Relaxed structures from a DFT study of Ag at the Σ3 (112)[1-10] symmetric tilt grain boundary in fcc Cu

They can include metastable forms and reference structures, such as a clean host or a free molecule. Learned potentials proposed many of the starting structures, and made any amorphous part.

A bicrystal and its third vector (Cu232), relaxed in r2SCAN:
232
Lattice="5.0567 6.1932 0 -5.0567 6.1932 0 0 0 42.5035" pbc="T T T"
Cu 0 0.061 0.921
Cu -1.264 4.15 0.873
Cu 1.264 4.15 0.873
Cu -2.528 6.255 0.921
Cu 0 6.255 0.921
Cu 2.528 6.255 0.921
Cu -1.264 10.344 0.873
Cu 1.264 10.344 0.873
Cu 0 2.322 2.026
Cu -2.528 8.515 2.026
Cu 0 8.515 2.026
Cu 2.528 8.515 2.026
Cu -3.793 6.564 2.955
Cu -1.264 6.564 2.955
Cu 1.264 6.564 2.955
Cu 3.793 6.564 2.955
Cu -2.528 4.477 3.25
Cu 0 4.477 3.25
Cu 2.528 4.477 3.25
Cu 0 10.67 3.25
Cu -1.264 2.505 4.213
Cu 1.264 2.505 4.213
Cu -1.264 8.698 4.213
Cu 1.264 8.698 4.213
Cu 0 0.446 5.028
Cu -2.528 6.639 5.028
Cu 0 6.639 5.028
Cu 2.528 6.639 5.028
Cu -1.264 4.574 5.566
Cu 1.264 4.574 5.566
Cu -1.264 10.767 5.566
Cu 1.264 10.767 5.566
Cu 0 2.534 6.399
Cu -2.528 8.727 6.399
Cu 0 8.727 6.399
Cu 2.528 8.727 6.399
Cu -3.793 6.653 7.157
Cu -1.264 6.653 7.157
Cu 1.264 6.653 7.157
Cu 3.793 6.653 7.157
Cu -2.528 4.59 7.808
Cu 0 4.59 7.808
Cu 2.528 4.59 7.808
Cu 0 10.783 7.808
Cu -1.264 2.533 8.584
Cu 1.264 2.533 8.584
Cu -1.264 8.726 8.584
Cu 1.264 8.726 8.584
Cu 0 0.462 9.32
Cu -2.528 6.655 9.32
Cu 0 6.655 9.32
Cu 2.528 6.655 9.32
Cu -1.264 4.592 10.016
Cu 1.264 4.592 10.016
Cu -1.264 10.786 10.016
Cu 1.264 10.786 10.016
Cu 0 2.53 10.77
Cu -2.528 8.723 10.77
Cu 0 8.723 10.77
Cu 2.528 8.723 10.77
Cu -3.793 6.657 11.499
Cu -1.264 6.657 11.499
Cu 1.264 6.657 11.499
Cu 3.793 6.657 11.499
Cu -2.528 4.592 12.209
Cu 0 4.592 12.209
Cu 2.528 4.592 12.209
Cu 0 10.785 12.209
Cu -1.264 2.529 12.963
Cu 1.264 2.529 12.963
Cu -1.264 8.722 12.963
Cu 1.264 8.722 12.963
Cu 0 0.464 13.68
Cu -2.528 6.657 13.68
Cu 0 6.657 13.68
Cu 2.528 6.657 13.68
Cu -1.264 4.59 14.393
Cu 1.264 4.59 14.393
Cu -1.264 10.784 14.393
Cu 1.264 10.784 14.393
Cu 0 2.526 15.167
Cu -2.528 8.72 15.167
Cu 0 8.72 15.167
Cu 2.528 8.72 15.167
Cu -3.793 6.66 15.858
Cu -1.264 6.66 15.858
Cu 1.264 6.66 15.858
Cu 3.793 6.66 15.858
Cu -2.528 4.589 16.567
Cu 0 4.589 16.567
Cu 2.528 4.589 16.567
Cu 0 10.782 16.567
Cu -1.264 2.527 17.392
Cu 1.264 2.527 17.392
Cu -1.264 8.72 17.392
Cu 1.264 8.72 17.392
Cu 0 0.474 18.02
Cu -2.528 6.668 18.02
Cu 0 6.668 18.02
Cu 2.528 6.668 18.02
Cu -1.264 4.588 18.727
Cu 1.264 4.588 18.727
Cu -1.264 10.781 18.727
Cu 1.264 10.781 18.727
Cu 0 2.563 19.696
Cu -2.528 8.757 19.696
Cu 0 8.757 19.696
Cu 2.528 8.757 19.696
Cu -3.793 6.629 20.138
Cu -1.264 6.629 20.138
Cu 1.264 6.629 20.138
Cu 3.793 6.629 20.138
Cu -1.264 4.267 21.115
Cu 1.264 4.267 21.115
Cu -1.264 10.46 21.115
Cu 1.264 10.46 21.115
Cu -1.264 2.043 22.125
Cu 1.264 2.043 22.125
Cu -1.264 8.236 22.125
Cu 1.264 8.236 22.125
Cu -2.528 6.132 22.173
Cu 0 6.132 22.173
Cu 2.528 6.132 22.173
Cu 0 12.325 22.173
Cu -2.528 3.871 23.277
Cu 0 3.871 23.277
Cu 2.528 3.871 23.277
Cu 0 10.064 23.277
Cu -3.793 5.823 24.206
Cu -1.264 5.823 24.206
Cu 1.264 5.823 24.206
Cu 3.793 5.823 24.206
Cu 0 1.716 24.502
Cu -2.528 7.909 24.502
Cu 0 7.909 24.502
Cu 2.528 7.909 24.502
Cu -1.264 3.688 25.465
Cu 1.264 3.688 25.465
Cu -1.264 9.882 25.465
Cu 1.264 9.882 25.465
Cu -2.528 5.747 26.28
Cu 0 5.747 26.28
Cu 2.528 5.747 26.28
Cu 0 11.94 26.28
Cu -1.264 1.619 26.817
Cu 1.264 1.619 26.817
Cu -1.264 7.812 26.817
Cu 1.264 7.812 26.817
Cu -2.528 3.659 27.651
Cu 0 3.659 27.651
Cu 2.528 3.659 27.651
Cu 0 9.852 27.651
Cu -3.793 5.734 28.408
Cu -1.264 5.734 28.408
Cu 1.264 5.734 28.408
Cu 3.793 5.734 28.408
Cu 0 1.603 29.059
Cu -2.528 7.797 29.059
Cu 0 7.797 29.059
Cu 2.528 7.797 29.059
Cu -1.264 3.661 29.835
Cu 1.264 3.661 29.835
Cu -1.264 9.854 29.835
Cu 1.264 9.854 29.835
Cu -2.528 5.731 30.572
Cu 0 5.731 30.572
Cu 2.528 5.731 30.572
Cu 0 11.924 30.572
Cu -1.264 1.601 31.268
Cu 1.264 1.601 31.268
Cu -1.264 7.794 31.268
Cu 1.264 7.794 31.268
Cu -2.528 3.663 32.022
Cu 0 3.663 32.022
Cu 2.528 3.663 32.022
Cu 0 9.856 32.022
Cu -3.793 5.729 32.75
Cu -1.264 5.729 32.75
Cu 1.264 5.729 32.75
Cu 3.793 5.729 32.75
Cu 0 1.602 33.461
Cu -2.528 7.795 33.461
Cu 0 7.795 33.461
Cu 2.528 7.795 33.461
Cu -1.264 3.665 34.215
Cu 1.264 3.665 34.215
Cu -1.264 9.858 34.215
Cu 1.264 9.858 34.215
Cu -2.528 5.729 34.932
Cu 0 5.729 34.932
Cu 2.528 5.729 34.932
Cu 0 11.922 34.932
Cu -1.264 1.603 35.645
Cu 1.264 1.603 35.645
Cu -1.264 7.796 35.645
Cu 1.264 7.796 35.645
Cu -2.528 3.667 36.419
Cu 0 3.667 36.419
Cu 2.528 3.667 36.419
Cu 0 9.86 36.419
Cu -3.793 5.726 37.109
Cu -1.264 5.726 37.109
Cu 1.264 5.726 37.109
Cu 3.793 5.726 37.109
Cu 0 1.605 37.818
Cu -2.528 7.798 37.818
Cu 0 7.798 37.818
Cu 2.528 7.798 37.818
Cu -1.264 3.666 38.644
Cu 1.264 3.666 38.644
Cu -1.264 9.859 38.644
Cu 1.264 9.859 38.644
Cu -2.528 5.719 39.271
Cu 0 5.719 39.271
Cu 2.528 5.719 39.271
Cu 0 11.912 39.271
Cu -1.264 1.605 39.979
Cu 1.264 1.605 39.979
Cu -1.264 7.799 39.979
Cu 1.264 7.799 39.979
Cu -2.528 3.63 40.947
Cu 0 3.63 40.947
Cu 2.528 3.63 40.947
Cu 0 9.823 40.947
Cu -3.793 5.757 41.39
Cu -1.264 5.757 41.39
Cu 1.264 5.757 41.39
Cu 3.793 5.757 41.39
Cu -1.264 1.926 42.366
Cu 1.264 1.926 42.366
Cu -1.264 8.119 42.366
Cu 1.264 8.119 42.366

A bicrystal and its third vector (Cu116), relaxed in r2SCAN:
116
Lattice="5.0567 0 0 2.5284 6.1932 0 0 0 42.4726" pbc="T T T"
Cu 2.528 0.03 0.924
Cu 5.057 0.03 0.924
Cu 3.793 4.12 0.871
Cu 6.321 4.12 0.871
Cu 2.528 2.296 2.023
Cu 5.057 2.296 2.023
Cu 1.264 0.35 2.956
Cu 3.793 0.35 2.956
Cu 2.528 4.457 3.239
Cu 5.057 4.457 3.239
Cu 1.264 2.49 4.207
Cu 3.793 2.49 4.207
Cu 2.528 0.438 5.026
Cu 5.057 0.438 5.026
Cu 3.793 4.565 5.554
Cu 6.321 4.565 5.554
Cu 2.528 2.529 6.392
Cu 5.057 2.529 6.392
Cu 1.264 0.457 7.152
Cu 3.793 0.457 7.152
Cu 2.528 4.589 7.797
Cu 5.057 4.589 7.797
Cu 1.264 2.534 8.577
Cu 3.793 2.534 8.577
Cu 2.528 0.466 9.313
Cu 5.057 0.466 9.313
Cu 3.793 4.598 10.007
Cu 6.321 4.598 10.007
Cu 2.528 2.538 10.763
Cu 5.057 2.538 10.763
Cu 1.264 0.474 11.491
Cu 3.793 0.474 11.491
Cu 2.528 4.604 12.199
Cu 5.057 4.604 12.199
Cu 1.264 2.543 12.955
Cu 3.793 2.543 12.955
Cu 2.528 0.481 13.671
Cu 5.057 0.481 13.671
Cu 3.793 4.609 14.383
Cu 6.321 4.609 14.383
Cu 2.528 2.548 15.159
Cu 5.057 2.548 15.159
Cu 1.264 0.49 15.847
Cu 3.793 0.49 15.847
Cu 2.528 4.614 16.556
Cu 5.057 4.614 16.556
Cu 1.264 2.554 17.383
Cu 3.793 2.554 17.383
Cu 2.528 0.502 18.008
Cu 5.057 0.502 18.008
Cu 3.793 4.617 18.715
Cu 6.321 4.617 18.715
Cu 2.528 2.593 19.685
Cu 5.057 2.593 19.685
Cu 1.264 0.465 20.125
Cu 3.793 0.465 20.125
Cu 3.793 4.299 21.101
Cu 6.321 4.299 21.101
Cu 1.264 2.073 22.107
Cu 3.793 2.073 22.107
Cu 2.528 6.163 22.16
Cu 5.057 6.163 22.16
Cu 2.528 3.898 23.26
Cu 5.057 3.898 23.26
Cu 3.793 5.844 24.192
Cu 6.321 5.844 24.192
Cu 2.528 1.737 24.475
Cu 5.057 1.737 24.475
Cu 3.793 3.703 25.443
Cu 6.321 3.703 25.443
Cu 2.528 5.756 26.262
Cu 5.057 5.756 26.262
Cu 1.264 1.628 26.79
Cu 3.793 1.628 26.79
Cu 2.528 3.664 27.628
Cu 5.057 3.664 27.628
Cu 3.793 5.736 28.388
Cu 6.321 5.736 28.388
Cu 2.528 1.605 29.033
Cu 5.057 1.605 29.033
Cu 3.793 3.659 29.813
Cu 6.321 3.659 29.813
Cu 2.528 5.728 30.55
Cu 5.057 5.728 30.55
Cu 1.264 1.596 31.243
Cu 3.793 1.596 31.243
Cu 2.528 3.655 31.999
Cu 5.057 3.655 31.999
Cu 3.793 5.719 32.727
Cu 6.321 5.719 32.727
Cu 2.528 1.59 33.436
Cu 5.057 1.59 33.436
Cu 3.793 3.65 34.192
Cu 6.321 3.65 34.192
Cu 2.528 5.712 34.907
Cu 5.057 5.712 34.907
Cu 1.264 1.584 35.619
Cu 3.793 1.584 35.619
Cu 2.528 3.645 36.395
Cu 5.057 3.645 36.395
Cu 3.793 5.703 37.084
Cu 6.321 5.703 37.084
Cu 2.528 1.579 37.792
Cu 5.057 1.579 37.792
Cu 3.793 3.639 38.619
Cu 6.321 3.639 38.619
Cu 2.528 5.691 39.244
Cu 5.057 5.691 39.244
Cu 1.264 1.576 39.951
Cu 3.793 1.576 39.951
Cu 2.528 3.6 40.921
Cu 5.057 3.6 40.921
Cu 3.793 5.728 41.361
Cu 6.321 5.728 41.361
Cu 1.264 1.894 42.337
Cu 3.793 1.894 42.337

A bicrystal and its third vector (Cu58), relaxed in r2SCAN:
{"group": "Pmc2_1", "cell": {"a": 2.528, "b": 6.193, "c": 42.471}, "sites": [["Cu", "2a", 0, 0.004, 0.0218], ["Cu", "2a", 0, 0.071, 0.1184], ["Cu", "2a", 0, 0.0759, 0.2193], ["Cu", "2a", 0, 0.0785, 0.3219], ["Cu", "2a", 0, 0.0821, 0.424], ["Cu", "2a", 0, 0.254, 0.8898], ["Cu", "2a", 0, 0.2558, 0.7872], ["Cu", "2a", 0, 0.2585, 0.6836], ["Cu", "2a", 0, 0.2806, 0.5762], ["Cu", "2a", 0, 0.3701, 0.0476], ["Cu", "2a", 0, 0.4089, 0.1505], ["Cu", "2a", 0, 0.4105, 0.2534], ["Cu", "2a", 0, 0.4123, 0.3569], ["Cu", "2a", 0, 0.4197, 0.4635], ["Cu", "2b", 0.5, 0.0562, 0.0696], ["Cu", "2b", 0.5, 0.0744, 0.1684], ["Cu", "2b", 0.5, 0.076, 0.4738], ["Cu", "2b", 0.5, 0.0773, 0.2705], ["Cu", "2b", 0.5, 0.08, 0.3731], ["Cu", "2b", 0.5, 0.2535, 0.9406], ["Cu", "2b", 0.5, 0.2548, 0.8386], ["Cu", "2b", 0.5, 0.2569, 0.7356], ["Cu", "2b", 0.5, 0.2625, 0.6307], ["Cu", "2b", 0.5, 0.3049, 0.9968], ["Cu", "2b", 0.5, 0.3356, 0.5205], ["Cu", "2b", 0.5, 0.4022, 0.099], ["Cu", "2b", 0.5, 0.4098, 0.2019], ["Cu", "2b", 0.5, 0.4115, 0.305], ["Cu", "2b", 0.5, 0.4134, 0.4093]]}
